YScOSe2 (P4/nmm)

This crystal was derived from LaInOSe2 (Aem2; itself a constructed crystal) by replacing La by Y, then replacing In by Sc.

Structure relaxed by HSE06 in our DFT code. Relaxed separately: r2SCAN (our DFT code), the hybrid HISS+SOC (our DFT code) and the machine-learned potential MACE-MPA-0.

Computing times, on virtual CPUs of a shared AMD EPYC server
Method | k-points | One run
HSE06 (our DFT code) | 3×8×8 | 51 s on 6 CPUs
r2SCAN (our DFT code) | 3×8×8 | 50 s on 1 CPU
TPSS (VASP) | 3×8×8 | not given
TASK (VASP) | 3×8×8 | not given
HISS+SOC (our DFT code) | 2×4×4 | 3.3 min on 8 CPUs
MACE-MPA-0 | n/a | under 1 s on 1 CPU
One run is the wall time to compute the 10-atom cell from scratch, at fixed geometry with those k-points, plus any analysis of its bands, orbitals and charges, which differs between methods. Semilocal runs correct the energies, forces and stresses of HISS+SOC (our DFT code) for a coarse k-mesh, and a single run's time leaves them out.

HISS is a doubly range-separated hybrid on PBE, with exact exchange only at middle range.

The crystal is tetragonal (P4/nmm). Its primitive cell in extended XYZ format, in Å:
10
Lattice="13.8153 0 0 0 2.7308 2.7308 0 -2.7308 2.7308" pbc="T T T"
O 0 0 4.18
O 0 0 1.449
Se 2.787 -1.365 2.814
Se 11.028 1.365 2.814
Se 5.689 1.365 2.814
Se 8.127 -1.365 2.814
Sc 5.244 -1.365 2.814
Sc 8.572 1.365 2.814
Y 1.108 1.365 2.814
Y 12.707 -1.365 2.814

Property | Method and value
Band gap (eV) | HSE06 gives 0.54, r2SCAN gives 0.11, HISS+SOC gives 0.83
Formation energy (eV/atom) | HSE06 gives −2.561, r2SCAN gives −2.641, MACE-MPA-0 gives −2.388
Volume per atom (Å³) | HSE06 gives 20.60, r2SCAN gives 20.67, HISS+SOC gives 20.54, MACE-MPA-0 gives 20.86
Bulk modulus (GPa) | MACE-MPA-0 gives 72
Shear modulus (GPa) | MACE-MPA-0 gives 36
Debye temperature from elasticity (K) | MACE-MPA-0 gives 326
Highest phonon at Γ (cm⁻¹) | HSE06 gives 534, r2SCAN gives 532, MACE-MPA-0 gives 509

In HSE06 the gap is indirect.

At 0 K, HSE06 finds no imaginary vibration at the zone centre.